Relaxed structures from a DFT study of Cl substituting for Co at the Σ9 (221)[1-10] symmetric tilt grain boundary in fluorite CoSi2

They can include metastable forms and reference structures, such as a clean host or a free molecule. Learned potentials proposed many of the starting structures, and made any amorphous part.

A periodic cell (ClCo83Si168), relaxed in r2SCAN with the first 42 atoms held:
252
Lattice="11.276 0 0 0 11.276 0 0 0 24.9794" pbc="T T T"
Si 0.94 6.16 0.242
Si 4.698 6.16 0.242
Si 8.457 6.16 0.242
Co 2.819 4.987 0.597
Co 6.578 4.987 0.597
Co 10.336 4.987 0.597
Si 0.94 3.656 0.816
Si 4.698 3.656 0.816
Si 8.457 3.656 0.816
Si 2.819 9.243 1.074
Si 6.578 9.243 1.074
Si 10.336 9.243 1.074
Co 0.94 8.095 1.354
Co 4.698 8.095 1.354
Co 8.457 8.095 1.354
Si 2.819 6.859 1.876
Si 6.578 6.859 1.876
Si 10.336 6.859 1.876
Si 0.94 1.265 1.994
Si 4.698 1.265 1.994
Si 8.457 1.265 1.994
Si 0.94 6.903 22.986
Si 4.698 6.903 22.986
Si 8.457 6.903 22.986
Si 2.819 1.221 23.104
Si 6.578 1.221 23.104
Si 10.336 1.221 23.104
Co 0.94 2.457 23.626
Co 4.698 2.457 23.626
Co 8.457 2.457 23.626
Si 2.819 3.605 23.905
Si 6.578 3.605 23.905
Si 10.336 3.605 23.905
Si 0.94 9.294 24.164
Si 4.698 9.294 24.164
Si 8.457 9.294 24.164
Co 2.819 10.625 24.382
Co 6.578 10.625 24.382
Co 10.336 10.625 24.382
Si 0.94 0.522 24.738
Si 4.698 0.522 24.738
Si 8.457 0.522 24.738
Co 2.821 0.009 2.097
Co 6.579 0.006 2.096
Co 10.336 0.008 2.096
Si 2.821 4.384 2.743
Si 6.579 4.385 2.742
Si 10.336 4.384 2.743
Si 0.941 9.991 2.705
Si 4.7 9.989 2.706
Si 8.458 9.989 2.707
Co 0.941 3.134 3.102
Co 4.701 3.136 3.105
Co 8.456 3.136 3.107
Si 2.823 1.873 3.573
Si 6.579 1.871 3.568
Si 10.336 1.873 3.573
Si 0.942 7.508 3.608
Si 4.702 7.508 3.608
Si 8.457 7.508 3.607
Co 2.824 6.273 4.063
Co 6.58 6.273 4.066
Co 10.335 6.274 4.063
Si 2.824 10.675 4.401
Si 6.581 10.67 4.403
Si 10.338 10.675 4.401
Si 0.942 5.005 4.468
Si 4.707 5.006 4.479
Si 8.454 5.006 4.479
Co 0.944 9.433 4.87
Co 4.702 9.427 4.871
Co 8.461 9.427 4.872
Si 0.943 2.515 5.33
Si 4.712 2.521 5.34
Si 8.452 2.521 5.341
Si 2.828 8.176 5.356
Si 6.582 8.169 5.364
Si 10.337 8.176 5.356
Co 2.83 1.264 5.769
Co 6.583 1.259 5.761
Co 10.335 1.264 5.77
Si 0.946 0.024 6.221
Si 4.709 0.01 6.224
Si 8.459 0.01 6.225
Si 2.859 5.624 6.226
Si 6.582 5.644 6.248
Si 10.307 5.625 6.227
Co 0.946 4.373 6.699
Co 4.709 4.378 6.71
Co 8.459 4.378 6.711
Si 2.859 3.117 7.112
Si 6.585 3.112 7.125
Si 10.311 3.117 7.113
Si 0.946 8.834 7.071
Si 4.708 8.798 7.082
Si 8.46 8.798 7.083
Co 2.818 7.518 7.579
Co 6.585 7.537 7.575
Co 10.353 7.518 7.581
Si 0.948 6.349 7.718
Si 2.834 0.665 8.005
Si 6.587 0.651 7.992
Si 10.339 0.665 8.005
Si 4.739 6.263 7.997
Si 8.434 6.264 7.999
Co 0.95 10.667 8.429
Co 4.706 10.668 8.428
Co 8.469 10.668 8.428
Si 0.949 3.53 8.729
Si 4.727 3.774 8.894
Si 8.446 3.775 8.895
Si 6.588 9.43 8.884
Si 2.828 9.458 8.854
Si 10.348 9.458 8.854
Co 6.587 2.518 9.388
Co 2.806 2.555 9.428
Co 10.367 2.556 9.428
Si 3.068 7.084 9.701
Si 10.105 7.084 9.703
Si 0.948 1.226 9.793
Si 4.707 1.266 9.76
Si 8.466 1.267 9.761
Si 6.588 6.973 9.758
Cl 0.95 5.628 10.13
Co 4.709 5.697 10.29
Co 8.464 5.696 10.293
Si 6.586 4.421 10.499
Si 0.95 10.054 10.615
Si 4.704 10.052 10.625
Si 8.473 10.051 10.625
Si 3.066 4.29 10.69
Si 10.109 4.29 10.692
Co 2.819 8.769 11.121
Co 10.358 8.769 11.121
Co 6.588 8.848 11.163
Si 4.753 7.674 11.47
Si 8.422 7.673 11.47
Si 2.818 1.924 11.719
Si 10.356 1.924 11.719
Si 6.587 1.983 11.685
Si 0.95 7.829 11.7
Co 0.949 0.619 11.927
Co 4.703 0.637 11.908
Co 8.47 0.636 11.908
Si 2.841 10.708 12.273
Si 10.334 10.708 12.272
Si 6.586 10.766 12.281
Si 6.59 5.058 12.764
Si 2.794 5.096 12.852
Si 10.384 5.096 12.852
Co 4.726 6.257 13.114
Co 8.451 6.258 13.115
Co 0.951 6.337 13.254
Si 2.882 7.595 13.334
Si 6.587 7.588 13.329
Si 10.294 7.595 13.334
Si 0.95 2 13.608
Si 4.711 1.998 13.598
Si 8.466 1.998 13.598
Co 2.832 3.131 13.924
Co 6.588 3.14 13.885
Co 10.343 3.131 13.925
Si 0.949 4.375 14.42
Si 4.712 4.38 14.387
Si 8.463 4.38 14.388
Si 2.835 9.99 14.516
Si 6.588 9.97 14.497
Si 10.342 9.991 14.516
Co 0.95 11.233 14.623
Co 4.72 11.234 14.607
Co 8.456 11.234 14.609
Si 2.832 1.244 15.242
Si 10.342 1.244 15.242
Si 6.587 1.257 15.234
Si 4.718 6.862 15.269
Si 8.458 6.862 15.27
Si 0.95 6.878 15.39
Co 2.838 8.11 15.625
Co 6.587 8.109 15.62
Co 10.336 8.111 15.625
Si 6.587 3.75 16.131
Si 0.948 9.378 16.09
Si 4.713 9.377 16.087
Si 8.459 9.377 16.087
Si 2.831 3.747 16.155
Si 10.343 3.747 16.156
Co 0.948 4.975 16.616
Co 4.706 4.983 16.582
Co 8.466 4.983 16.583
Si 0.948 0.586 16.927
Si 4.71 0.586 16.921
Si 8.461 0.586 16.921
Si 2.837 6.242 17.029
Si 6.585 6.246 17.015
Si 10.333 6.243 17.029
Co 2.83 1.827 17.405
Co 6.585 1.837 17.397
Co 10.341 1.827 17.406
Si 0.947 3.083 17.91
Si 4.706 3.096 17.897
Si 8.463 3.097 17.897
Si 2.829 8.731 17.869
Si 6.585 8.728 17.862
Si 10.34 8.731 17.869
Co 0.945 9.991 18.27
Co 4.705 9.994 18.268
Co 8.461 9.994 18.268
Si 2.824 11.241 18.735
Si 6.582 11.247 18.73
Si 10.34 11.24 18.735
Si 0.946 5.629 18.794
Si 4.707 5.627 18.775
Si 8.461 5.628 18.775
Co 2.826 6.882 19.236
Co 6.582 6.88 19.23
Co 10.339 6.882 19.235
Si 2.825 2.501 19.612
Si 6.582 2.502 19.606
Si 10.339 2.502 19.612
Si 0.943 8.147 19.645
Si 4.704 8.147 19.641
Si 8.459 8.147 19.64
Co 0.943 3.758 20.113
Co 4.703 3.763 20.106
Co 8.46 3.763 20.106
Si 0.942 10.63 20.487
Si 4.702 10.631 20.486
Si 8.459 10.631 20.486
Si 2.822 5.012 20.582
Si 6.58 5.012 20.581
Si 10.339 5.012 20.583
Co 2.821 0.616 20.918
Co 6.579 0.619 20.915
Co 10.338 0.616 20.918
Si 0.941 1.846 21.374
Si 4.699 1.849 21.372
Si 8.458 1.849 21.372
Si 2.821 7.505 21.415
Si 6.58 7.505 21.412
Si 10.338 7.505 21.415
Co 0.941 8.771 21.878
Co 4.7 8.771 21.877
Co 8.457 8.771 21.876
Si 2.819 10.012 22.24
Si 6.578 10.014 22.239
Si 10.336 10.012 22.24
Si 0.94 4.343 22.273
Si 4.699 4.343 22.27
Si 8.458 4.343 22.27
Co 2.82 5.64 22.883
Co 6.578 5.64 22.881
Co 10.337 5.64 22.883

A periodic cell (ClCo83Si168), relaxed in r2SCAN with the first 42 atoms held:
252
Lattice="11.276 0 0 0 11.276 0 0 0 24.9794" pbc="T T T"
Si 0.94 6.16 0.242
Si 4.698 6.16 0.242
Si 8.457 6.16 0.242
Co 2.819 4.987 0.597
Co 6.578 4.987 0.597
Co 10.336 4.987 0.597
Si 0.94 3.656 0.816
Si 4.698 3.656 0.816
Si 8.457 3.656 0.816
Si 2.819 9.243 1.074
Si 6.578 9.243 1.074
Si 10.336 9.243 1.074
Co 0.94 8.095 1.354
Co 4.698 8.095 1.354
Co 8.457 8.095 1.354
Si 2.819 6.859 1.876
Si 6.578 6.859 1.876
Si 10.336 6.859 1.876
Si 0.94 1.265 1.994
Si 4.698 1.265 1.994
Si 8.457 1.265 1.994
Si 0.94 6.903 22.986
Si 4.698 6.903 22.986
Si 8.457 6.903 22.986
Si 2.819 1.221 23.104
Si 6.578 1.221 23.104
Si 10.336 1.221 23.104
Co 0.94 2.457 23.626
Co 4.698 2.457 23.626
Co 8.457 2.457 23.626
Si 2.819 3.605 23.905
Si 6.578 3.605 23.905
Si 10.336 3.605 23.905
Si 0.94 9.294 24.164
Si 4.698 9.294 24.164
Si 8.457 9.294 24.164
Co 2.819 10.625 24.382
Co 6.578 10.625 24.382
Co 10.336 10.625 24.382
Si 0.94 0.522 24.738
Si 4.698 0.522 24.738
Si 8.457 0.522 24.738
Co 2.82 0.014 2.082
Co 6.579 0.011 2.088
Co 10.337 0.011 2.088
Si 2.82 4.386 2.745
Si 6.579 4.384 2.743
Si 10.336 4.384 2.744
Si 0.942 9.993 2.699
Si 4.699 9.993 2.698
Si 8.458 9.992 2.697
Co 0.94 3.138 3.1
Co 4.7 3.138 3.1
Co 8.458 3.137 3.105
Si 2.821 1.879 3.568
Si 6.579 1.878 3.568
Si 10.338 1.878 3.569
Si 0.94 7.506 3.606
Si 4.702 7.506 3.606
Si 8.459 7.505 3.604
Co 2.821 6.273 4.066
Co 6.582 6.27 4.064
Co 10.336 6.27 4.065
Si 2.823 10.678 4.391
Si 6.582 10.678 4.393
Si 10.339 10.678 4.392
Si 0.94 5.006 4.484
Si 4.703 5.006 4.484
Si 8.459 5.003 4.489
Co 0.941 9.431 4.858
Co 4.705 9.43 4.858
Co 8.461 9.432 4.857
Si 0.943 2.533 5.341
Si 4.703 2.532 5.341
Si 8.461 2.529 5.349
Si 2.823 8.171 5.344
Si 6.59 8.169 5.345
Si 10.334 8.169 5.346
Co 2.824 1.272 5.758
Co 6.58 1.268 5.758
Co 10.343 1.268 5.759
Si 0.942 0.02 6.21
Si 4.707 0.02 6.21
Si 8.462 0.018 6.204
Si 2.824 5.638 6.245
Si 6.591 5.635 6.248
Si 10.332 5.636 6.249
Co 0.943 4.382 6.705
Co 4.705 4.381 6.704
Co 8.462 4.378 6.715
Si 0.909 8.78 7.041
Si 4.741 8.779 7.04
Si 2.825 3.133 7.125
Si 6.585 3.125 7.13
Si 10.341 3.125 7.132
Si 8.463 8.798 7.061
Co 2.826 7.542 7.572
Co 6.595 7.533 7.563
Co 10.333 7.534 7.565
Si 2.826 0.698 7.975
Si 6.582 0.665 7.981
Si 10.347 0.665 7.983
Si 0.912 6.276 7.98
Si 4.74 6.276 7.978
Si 8.465 6.267 8.022
Co 0.959 10.649 8.424
Co 4.695 10.649 8.423
Co 8.465 10.677 8.401
Si 2.827 9.501 8.566
Si 6.624 9.425 8.823
Si 10.308 9.426 8.824
Si 0.95 3.79 8.901
Si 4.704 3.79 8.9
Si 8.465 3.788 8.916
Co 2.828 2.511 9.405
Co 6.576 2.531 9.394
Co 10.355 2.531 9.396
Si 2.827 6.733 9.585
Si 8.465 1.283 9.724
Si 6.623 6.945 9.72
Si 10.308 6.946 9.721
Si 0.95 1.298 9.752
Si 4.705 1.298 9.752
Co 0.971 5.719 10.262
Co 4.684 5.72 10.26
Co 8.465 5.688 10.303
Si 2.828 4.399 10.505
Si 6.575 4.438 10.487
Si 10.355 4.438 10.488
Si 8.467 10.088 10.611
Si 0.716 10.21 10.551
Si 4.941 10.209 10.55
Co 6.577 8.859 11.12
Co 10.356 8.859 11.12
Cl 2.828 8.848 11.171
Si 0.746 7.56 11.438
Si 4.912 7.559 11.437
Si 8.466 7.679 11.419
Si 6.561 2.019 11.706
Si 10.373 2.02 11.708
Si 2.829 2.056 11.715
Co 0.965 0.618 11.911
Co 4.692 0.618 11.911
Co 8.467 0.713 11.875
Si 6.657 10.788 12.304
Si 10.276 10.788 12.305
Si 2.828 10.947 12.563
Si 2.83 4.994 12.742
Si 6.582 5.052 12.75
Si 10.356 5.052 12.751
Co 0.988 6.27 13.108
Co 4.672 6.27 13.107
Co 8.468 6.251 13.075
Si 6.613 7.558 13.338
Si 10.322 7.558 13.338
Si 0.95 1.999 13.608
Si 4.709 1.999 13.608
Si 8.468 2.021 13.6
Si 2.83 7.348 13.68
Co 2.829 3.142 13.932
Co 6.582 3.148 13.905
Co 10.353 3.149 13.906
Si 0.949 4.388 14.398
Si 4.71 4.388 14.398
Si 8.467 4.391 14.381
Si 6.572 9.98 14.489
Si 10.364 9.98 14.49
Si 2.829 9.87 14.56
Co 0.982 11.23 14.628
Co 4.677 11.23 14.628
Co 8.468 11.24 14.576
Si 6.581 1.244 15.227
Si 10.354 1.245 15.227
Si 8.468 6.855 15.242
Si 2.829 1.251 15.258
Si 0.933 6.838 15.31
Si 4.727 6.837 15.309
Co 6.587 8.107 15.601
Co 10.348 8.107 15.602
Co 2.83 8.065 15.768
Si 6.593 3.748 16.14
Si 10.341 3.748 16.141
Si 0.944 9.366 16.111
Si 4.713 9.366 16.111
Si 8.466 9.376 16.062
Si 2.829 3.749 16.158
Co 0.94 4.968 16.604
Co 4.716 4.968 16.603
Co 8.466 4.988 16.577
Si 0.951 0.583 16.929
Si 4.705 0.583 16.929
Si 8.466 0.582 16.904
Si 6.593 6.245 17.016
Si 10.337 6.245 17.017
Si 2.827 6.199 17.079
Co 2.827 1.83 17.416
Co 6.59 1.826 17.392
Co 10.34 1.826 17.393
Si 0.942 3.084 17.908
Si 4.71 3.084 17.907
Si 8.464 3.097 17.892
Si 2.826 8.732 17.946
Si 6.588 8.725 17.855
Si 10.342 8.725 17.856
Co 0.937 9.996 18.284
Co 4.714 9.996 18.284
Co 8.464 9.99 18.251
Si 2.825 11.237 18.74
Si 6.591 11.244 18.731
Si 10.335 11.244 18.731
Si 0.943 5.623 18.79
Si 4.708 5.623 18.789
Si 8.464 5.625 18.771
Co 6.586 6.88 19.229
Co 10.34 6.88 19.229
Co 2.825 6.866 19.272
Si 2.824 2.505 19.617
Si 6.585 2.499 19.604
Si 10.338 2.499 19.604
Si 4.708 8.141 19.65
Si 8.462 8.147 19.635
Si 0.94 8.141 19.65
Co 0.94 3.756 20.115
Co 4.706 3.756 20.115
Co 8.461 3.761 20.103
Si 0.94 10.632 20.497
Si 4.704 10.632 20.497
Si 8.46 10.628 20.478
Si 2.822 4.999 20.599
Si 6.583 5.011 20.581
Si 10.337 5.011 20.581
Co 2.821 0.617 20.919
Co 6.583 0.617 20.915
Co 10.335 0.617 20.915
Si 0.938 1.845 21.376
Si 4.702 1.845 21.376
Si 8.458 1.85 21.372
Si 2.821 7.504 21.434
Si 6.581 7.504 21.412
Si 10.338 7.504 21.412
Co 0.94 8.771 21.881
Co 4.702 8.771 21.88
Co 8.458 8.77 21.872
Si 2.82 10.013 22.242
Si 6.58 10.013 22.24
Si 10.335 10.013 22.24
Si 0.939 4.343 22.275
Si 4.702 4.344 22.275
Si 8.459 4.343 22.268
Co 2.82 5.639 22.895
Co 6.579 5.64 22.88
Co 10.337 5.641 22.88

A periodic cell (ClCo83Si168), relaxed in r2SCAN with the first 42 atoms held:
252
Lattice="11.276 0 0 0 11.276 0 0 0 24.9794" pbc="T T T"
Si 0.94 6.16 0.242
Si 4.698 6.16 0.242
Si 8.457 6.16 0.242
Co 2.819 4.987 0.597
Co 6.578 4.987 0.597
Co 10.336 4.987 0.597
Si 0.94 3.656 0.816
Si 4.698 3.656 0.816
Si 8.457 3.656 0.816
Si 2.819 9.243 1.074
Si 6.578 9.243 1.074
Si 10.336 9.243 1.074
Co 0.94 8.095 1.354
Co 4.698 8.095 1.354
Co 8.457 8.095 1.354
Si 2.819 6.859 1.876
Si 6.578 6.859 1.876
Si 10.336 6.859 1.876
Si 0.94 1.265 1.994
Si 4.698 1.265 1.994
Si 8.457 1.265 1.994
Si 0.94 6.903 22.986
Si 4.698 6.903 22.986
Si 8.457 6.903 22.986
Si 2.819 1.221 23.104
Si 6.578 1.221 23.104
Si 10.336 1.221 23.104
Co 0.94 2.457 23.626
Co 4.698 2.457 23.626
Co 8.457 2.457 23.626
Si 2.819 3.605 23.905
Si 6.578 3.605 23.905
Si 10.336 3.605 23.905
Si 0.94 9.294 24.164
Si 4.698 9.294 24.164
Si 8.457 9.294 24.164
Co 2.819 10.625 24.382
Co 6.578 10.625 24.382
Co 10.336 10.625 24.382
Si 0.94 0.522 24.738
Si 4.698 0.522 24.738
Si 8.457 0.522 24.738
Co 2.82 0.004 2.071
Co 6.58 0.004 2.101
Co 10.336 0.004 2.103
Si 2.821 4.39 2.748
Si 6.582 4.387 2.746
Si 10.335 4.387 2.746
Si 0.938 9.981 2.704
Si 4.704 9.982 2.704
Si 8.458 9.979 2.71
Co 0.937 3.141 3.103
Co 4.705 3.141 3.104
Co 8.459 3.139 3.103
Si 2.821 1.869 3.53
Si 6.587 1.872 3.56
Si 10.332 1.872 3.56
Si 0.94 7.492 3.604
Si 4.701 7.492 3.604
Si 8.459 7.493 3.613
Co 2.821 6.274 4.075
Co 6.576 6.263 4.075
Co 10.342 6.263 4.076
Si 2.821 10.636 4.357
Si 6.591 10.654 4.394
Si 10.33 10.655 4.394
Si 0.941 5.005 4.508
Si 4.703 5.005 4.508
Si 8.46 5.004 4.496
Co 0.937 9.401 4.871
Co 4.708 9.402 4.87
Co 8.461 9.409 4.88
Si 0.914 2.506 5.316
Si 4.733 2.505 5.315
Si 8.461 2.53 5.342
Si 6.589 8.147 5.388
Si 10.333 8.146 5.389
Si 2.824 8.162 5.391
Co 2.825 1.227 5.696
Co 6.592 1.263 5.756
Co 10.334 1.262 5.756
Si 0.886 11.263 6.183
Si 4.766 11.263 6.181
Si 8.464 11.268 6.215
Si 6.577 5.634 6.267
Si 10.348 5.635 6.268
Si 2.823 5.69 6.258
Co 8.463 4.379 6.717
Si 2.825 3.185 6.797
Co 0.972 4.359 6.76
Co 4.678 4.359 6.758
Si 6.596 3.116 7.116
Si 10.331 3.116 7.116
Si 0.934 8.743 7.08
Si 4.715 8.742 7.081
Si 8.464 8.771 7.104
Co 2.825 7.507 7.631
Co 6.587 7.503 7.609
Co 10.34 7.503 7.61
Si 2.828 0.21 7.678
Si 6.614 0.632 7.956
Si 10.317 0.632 7.956
Si 0.94 6.288 8.086
Si 4.712 6.289 8.085
Si 8.464 6.261 8.064
Co 0.91 10.596 8.42
Co 4.746 10.596 8.419
Co 8.466 10.662 8.432
Si 8.465 3.783 8.91
Si 4.809 3.938 8.948
Si 2.828 9.367 8.949
Si 6.62 9.39 8.904
Si 10.311 9.391 8.904
Cl 2.827 1.907 9.016
Si 0.845 3.938 8.95
Co 6.551 2.543 9.378
Co 10.381 2.542 9.379
Si 8.465 1.288 9.749
Si 0.674 1.096 9.801
Si 4.982 1.095 9.8
Si 2.827 6.938 9.814
Si 6.572 6.952 9.797
Si 10.36 6.952 9.798
Co 8.465 5.684 10.332
Co 0.969 5.66 10.429
Co 4.684 5.66 10.425
Si 2.826 4.192 10.53
Si 6.633 4.425 10.534
Si 10.295 4.424 10.535
Si 8.467 10.082 10.643
Si 0.959 10.055 10.66
Si 4.7 10.055 10.66
Co 2.829 8.849 11.203
Co 6.583 8.842 11.181
Co 10.351 8.842 11.181
Si 8.467 7.678 11.434
Si 0.948 7.676 11.474
Si 4.71 7.675 11.473
Si 10.319 2.049 11.736
Si 6.614 2.05 11.736
Co 0.985 0.74 11.9
Co 4.672 0.741 11.898
Co 8.466 0.686 11.906
Si 2.829 2.204 11.938
Si 2.829 10.814 12.272
Si 6.559 10.805 12.271
Si 10.374 10.805 12.271
Si 2.832 5.079 12.744
Si 6.569 5.101 12.778
Si 10.374 5.101 12.778
Co 0.962 6.275 13.129
Co 4.702 6.274 13.127
Co 8.47 6.267 13.089
Si 2.83 7.6 13.346
Si 6.592 7.6 13.329
Si 10.344 7.601 13.329
Si 8.469 2.032 13.612
Si 0.966 2.057 13.643
Si 4.695 2.058 13.642
Co 6.587 3.181 13.901
Co 10.35 3.181 13.901
Co 2.83 3.22 14.042
Si 0.945 4.43 14.435
Si 4.715 4.43 14.435
Si 8.468 4.415 14.396
Si 2.831 9.986 14.481
Si 6.591 10 14.482
Si 10.347 10.001 14.483
Co 0.957 11.266 14.583
Co 4.704 11.265 14.582
Co 8.468 11.265 14.613
Si 6.588 1.279 15.231
Si 10.347 1.279 15.231
Si 8.469 6.89 15.242
Si 2.83 1.271 15.265
Si 0.951 6.89 15.277
Si 4.71 6.89 15.276
Co 2.83 8.138 15.628
Co 6.592 8.139 15.612
Co 10.344 8.14 15.613
Si 6.589 3.783 16.149
Si 10.346 3.784 16.15
Si 0.948 9.405 16.073
Si 4.71 9.405 16.072
Si 8.467 9.403 16.077
Si 2.829 3.806 16.23
Co 0.937 5.027 16.628
Co 4.72 5.026 16.628
Co 8.466 5.017 16.585
Si 0.947 0.606 16.92
Si 4.71 0.606 16.92
Si 8.466 0.609 16.919
Si 2.828 6.282 17.024
Si 6.597 6.284 17.016
Si 10.334 6.285 17.016
Co 2.827 1.843 17.423
Co 6.585 1.856 17.393
Co 10.345 1.856 17.393
Si 0.945 3.115 17.906
Si 4.708 3.114 17.906
Si 8.464 3.12 17.892
Si 2.826 8.751 17.867
Si 6.587 8.751 17.857
Si 10.341 8.751 17.858
Co 0.944 10.013 18.263
Co 4.706 10.013 18.262
Co 8.463 10.016 18.264
Si 2.824 11.252 18.733
Si 6.584 11.265 18.725
Si 10.341 11.264 18.725
Si 8.463 5.648 18.779
Si 0.943 5.657 18.805
Si 4.707 5.657 18.805
Co 2.824 6.902 19.242
Co 6.587 6.904 19.236
Co 10.337 6.904 19.236
Si 2.823 2.518 19.625
Si 6.584 2.514 19.607
Si 10.339 2.514 19.607
Si 0.941 8.166 19.637
Si 4.705 8.166 19.637
Si 8.461 8.168 19.637
Co 0.941 3.775 20.112
Co 4.704 3.775 20.113
Co 8.461 3.774 20.104
Si 0.941 10.64 20.487
Si 4.702 10.64 20.486
Si 8.459 10.642 20.486
Si 2.822 5.024 20.585
Si 6.583 5.026 20.581
Si 10.336 5.026 20.581
Co 2.821 0.623 20.917
Co 6.579 0.627 20.913
Co 10.338 0.627 20.913
Si 0.94 1.857 21.372
Si 4.7 1.857 21.372
Si 8.458 1.859 21.369
Si 2.821 7.516 21.42
Si 6.581 7.514 21.418
Si 10.337 7.514 21.418
Co 0.939 8.777 21.878
Co 4.701 8.776 21.878
Co 8.458 8.777 21.878
Si 2.819 10.018 22.238
Si 6.578 10.021 22.237
Si 10.336 10.021 22.237
Si 0.94 4.347 22.275
Si 4.701 4.347 22.275
Si 8.459 4.346 22.27
Co 2.82 5.643 22.879
Co 6.579 5.643 22.881
Co 10.336 5.643 22.88
